Relaxed surfaces of PdIr4RhMn5 (I4mm)

Miller indices refer to the conventional cell with roughly a = 2.7 Å, c = 40.2 Å. A slab's termination, or an adsorbate's site, needn't be the most stable one. Unless it was free, the lattice is the bulk crystal's, which may come from another functional.

A (001) slab (8 Ir, 10 Mn, 2 Pd and 2 Rh atoms), relaxed in r2SCAN with the first 10 atoms held:
22
Lattice="3.8794 0 0 0 3.8836 0 0 0 32.3843" pbc="T T F"
Pd 0 0 5.963
Pd 1.94 1.942 5.963
Mn 1.94 0 7.769
Mn 0 1.942 7.769
Ir 0 0 9.623
Ir 1.94 1.942 9.623
Mn 1.94 0 11.416
Mn 0 1.942 11.416
Ir 0 0 13.214
Ir 1.94 1.942 13.214
Mn 1.94 0 15.019
Mn 0 1.942 15.019
Ir 0 0 16.822
Ir 1.94 1.942 16.822
Mn 1.94 0 18.623
Mn 0 1.942 18.623
Ir 0 0 20.428
Ir 1.94 1.942 20.428
Mn 1.94 0 22.242
Mn 0 1.942 22.242
Rh 0 0 23.934
Rh 1.94 1.942 23.934

A (001) slab with N added as an adsorbate (32 Ir, 40 Mn, 1 N, 8 Pd and 8 Rh atoms, net moment 0.8 μB), relaxed in r2SCAN with the first 40 atoms held:
89
Lattice="0 7.7671 0 -7.7588 -3.8836 0 0 0 32.3843" pbc="T T F"
Pd -5.819 -1.942 5.963
Pd -3.879 0 5.963
Pd 0 0 5.963
Pd -5.819 1.942 5.963
Pd -1.94 1.942 5.963
Pd -3.879 3.884 5.963
Pd 0 3.884 5.963
Pd -1.94 5.825 5.963
Mn -3.879 -1.942 7.769
Mn -5.819 0 7.769
Mn -1.94 0 7.769
Mn -3.879 1.942 7.769
Mn 0 1.942 7.769
Mn -5.819 3.884 7.769
Mn -1.94 3.884 7.769
Mn 0 5.825 7.769
Ir -5.819 -1.942 9.623
Ir -3.879 0 9.623
Ir 0 0 9.623
Ir -5.819 1.942 9.623
Ir -1.94 1.942 9.623
Ir -3.879 3.884 9.623
Ir 0 3.884 9.623
Ir -1.94 5.825 9.623
Mn -3.879 -1.942 11.416
Mn -5.819 0 11.416
Mn -1.94 0 11.416
Mn -3.879 1.942 11.416
Mn 0 1.942 11.416
Mn -5.819 3.884 11.416
Mn -1.94 3.884 11.416
Mn 0 5.825 11.416
Ir -5.819 -1.942 13.214
Ir -3.879 0 13.214
Ir 0 0 13.214
Ir -5.819 1.942 13.214
Ir -1.94 1.942 13.214
Ir -3.879 3.884 13.214
Ir 0 3.884 13.214
Ir -1.94 5.825 13.214
Mn -3.879 -1.942 15.018
Mn -5.819 0.001 15.017
Mn -1.939 0.001 15.017
Mn -3.879 1.942 15.018
Mn 0 1.942 15.018
Mn -5.819 3.883 15.017
Mn -1.939 3.883 15.017
Mn 0 5.825 15.018
Ir -5.819 -1.942 16.822
Ir -3.879 0.001 16.824
Ir 0 0 16.823
Ir -5.819 1.942 16.824
Ir -1.94 1.942 16.824
Ir -3.879 3.883 16.824
Ir 0 3.884 16.823
Ir -1.94 5.825 16.822
Mn -7.754 -1.942 18.617
Mn -3.879 -1.942 18.618
Mn -5.818 -0.003 18.619
Mn -1.941 -0.003 18.619
Mn -3.879 1.942 18.62
Mn -5.818 3.886 18.619
Mn -1.941 3.886 18.619
Mn -0.005 5.825 18.617
Ir -5.813 -1.942 20.434
Ir -3.879 -0.007 20.429
Ir 0 0 20.408
Ir -5.818 1.942 20.405
Ir -1.941 1.942 20.405
Ir -3.879 3.891 20.429
Ir 0 3.884 20.408
Ir -1.946 5.825 20.434
Mn -3.879 -1.942 22.243
Mn -5.841 0.022 22.244
Mn -1.918 0.022 22.244
Mn -7.754 1.942 22.22
Mn -3.879 1.942 22.216
Mn -0.005 1.942 22.22
Mn -5.841 3.861 22.244
Mn -1.918 3.861 22.244
Rh 0 0 23.945
Rh -5.83 1.942 23.942
Rh -1.929 1.942 23.942
Rh 0 3.884 23.945
Rh -5.894 -1.942 24.009
Rh -3.879 0.086 24.013
Rh -3.879 3.798 24.013
Rh -1.865 5.825 24.009
N -3.879 -1.942 24.172

A (001) slab with O added as an adsorbate (32 Ir, 40 Mn, 1 O, 8 Pd and 8 Rh atoms, net moment 0.5 μB), relaxed in r2SCAN with the first 40 atoms held:
89
Lattice="0 7.7671 0 -7.7588 -3.8836 0 0 0 32.3843" pbc="T T F"
Pd -5.819 -1.942 5.963
Pd -3.879 0 5.963
Pd 0 0 5.963
Pd -5.819 1.942 5.963
Pd -1.94 1.942 5.963
Pd -3.879 3.884 5.963
Pd 0 3.884 5.963
Pd -1.94 5.825 5.963
Mn -3.879 -1.942 7.769
Mn -5.819 0 7.769
Mn -1.94 0 7.769
Mn -3.879 1.942 7.769
Mn 0 1.942 7.769
Mn -5.819 3.884 7.769
Mn -1.94 3.884 7.769
Mn 0 5.825 7.769
Ir -5.819 -1.942 9.623
Ir -3.879 0 9.623
Ir 0 0 9.623
Ir -5.819 1.942 9.623
Ir -1.94 1.942 9.623
Ir -3.879 3.884 9.623
Ir 0 3.884 9.623
Ir -1.94 5.825 9.623
Mn -3.879 -1.942 11.416
Mn -5.819 0 11.416
Mn -1.94 0 11.416
Mn -3.879 1.942 11.416
Mn 0 1.942 11.416
Mn -5.819 3.884 11.416
Mn -1.94 3.884 11.416
Mn 0 5.825 11.416
Ir -5.819 -1.942 13.214
Ir -3.879 0 13.214
Ir 0 0 13.214
Ir -5.819 1.942 13.214
Ir -1.94 1.942 13.214
Ir -3.879 3.884 13.214
Ir 0 3.884 13.214
Ir -1.94 5.825 13.214
Mn -3.879 -1.942 15.019
Mn -5.819 0 15.019
Mn -1.94 0 15.019
Mn -3.879 1.942 15.02
Mn 0 1.942 15.019
Mn -5.819 3.883 15.019
Mn -1.94 3.883 15.019
Mn 0 5.825 15.019
Ir -5.819 -1.942 16.824
Ir -3.879 0 16.825
Ir 0 0 16.823
Ir -5.82 1.942 16.823
Ir -1.939 1.942 16.823
Ir -3.879 3.883 16.825
Ir 0 3.884 16.823
Ir -1.94 5.825 16.824
Mn -7.758 -1.942 18.622
Mn -3.879 -1.942 18.622
Mn -5.821 -0.001 18.621
Mn -1.938 -0.001 18.621
Mn -3.879 1.942 18.621
Mn -5.821 3.884 18.621
Mn -1.938 3.884 18.621
Mn -0.001 5.825 18.622
Ir -5.821 -1.942 20.43
Ir -3.879 -0.004 20.424
Ir 0 0 20.42
Ir -5.816 1.942 20.414
Ir -1.943 1.942 20.414
Ir -3.879 3.888 20.424
Ir 0 3.884 20.42
Ir -1.938 5.825 20.43
Mn -3.879 -1.942 22.217
Mn -5.829 0.006 22.246
Mn -1.93 0.006 22.246
Mn -7.746 1.942 22.244
Mn -3.879 1.942 22.218
Mn -0.013 1.942 22.244
Mn -5.829 3.877 22.246
Mn -1.93 3.877 22.246
Rh 0 0 23.93
Rh -5.776 1.942 23.926
Rh -1.983 1.942 23.926
Rh 0 3.884 23.93
Rh -5.826 -1.942 23.997
Rh -3.879 0.021 24.008
Rh -3.879 3.863 24.008
Rh -1.932 5.825 23.997
O -3.879 -1.942 24.8

A (001) slab (32 Ir, 40 Mn, 8 Pd and 8 Rh atoms), relaxed in r2SCAN with the first 40 atoms held:
88
Lattice="0 7.7671 0 -7.7588 -3.8836 0 0 0 32.3843" pbc="T T F"
Pd -5.819 -1.942 5.963
Pd -3.879 0 5.963
Pd 0 0 5.963
Pd -5.819 1.942 5.963
Pd -1.94 1.942 5.963
Pd -3.879 3.884 5.963
Pd 0 3.884 5.963
Pd -1.94 5.825 5.963
Mn -3.879 -1.942 7.769
Mn -5.819 0 7.769
Mn -1.94 0 7.769
Mn -3.879 1.942 7.769
Mn 0 1.942 7.769
Mn -5.819 3.884 7.769
Mn -1.94 3.884 7.769
Mn 0 5.825 7.769
Ir -5.819 -1.942 9.623
Ir -3.879 0 9.623
Ir 0 0 9.623
Ir -5.819 1.942 9.623
Ir -1.94 1.942 9.623
Ir -3.879 3.884 9.623
Ir 0 3.884 9.623
Ir -1.94 5.825 9.623
Mn -3.879 -1.942 11.416
Mn -5.819 0 11.416
Mn -1.94 0 11.416
Mn -3.879 1.942 11.416
Mn 0 1.942 11.416
Mn -5.819 3.884 11.416
Mn -1.94 3.884 11.416
Mn 0 5.825 11.416
Ir -5.819 -1.942 13.214
Ir -3.879 0 13.214
Ir 0 0 13.214
Ir -5.819 1.942 13.214
Ir -1.94 1.942 13.214
Ir -3.879 3.884 13.214
Ir 0 3.884 13.214
Ir -1.94 5.825 13.214
Mn -3.879 -1.942 15.019
Mn -5.819 0 15.02
Mn -1.94 0 15.02
Mn -3.879 1.942 15.02
Mn 0 1.942 15.02
Mn -5.819 3.884 15.02
Mn -1.94 3.884 15.02
Mn 0 5.825 15.02
Ir -5.819 -1.942 16.824
Ir -3.879 0 16.824
Ir 0 0 16.824
Ir -5.819 1.942 16.824
Ir -1.94 1.942 16.824
Ir -3.879 3.884 16.824
Ir 0 3.884 16.824
Ir -1.94 5.825 16.824
Mn -3.879 -1.942 18.624
Mn -5.819 0 18.624
Mn -1.94 0 18.624
Mn -3.879 1.942 18.624
Mn 0 1.942 18.624
Mn -5.819 3.884 18.624
Mn -1.94 3.884 18.624
Mn 0 5.825 18.624
Ir -5.819 -1.942 20.427
Ir -3.879 -0.001 20.427
Ir 0 0 20.427
Ir -5.819 1.942 20.427
Ir -1.94 1.942 20.427
Ir -3.879 3.884 20.427
Ir 0 3.884 20.427
Ir -1.94 5.825 20.427
Mn -3.879 -1.942 22.241
Mn -5.819 0 22.241
Mn -1.94 0 22.241
Mn -3.879 1.942 22.241
Mn 0 1.942 22.241
Mn -5.819 3.884 22.241
Mn -1.94 3.884 22.241
Mn 0 5.825 22.241
Rh -5.819 -1.942 23.928
Rh -3.879 0 23.928
Rh 0 0 23.928
Rh -5.818 1.942 23.928
Rh -1.941 1.942 23.928
Rh -3.879 3.883 23.928
Rh 0 3.884 23.928
Rh -1.94 5.825 23.928
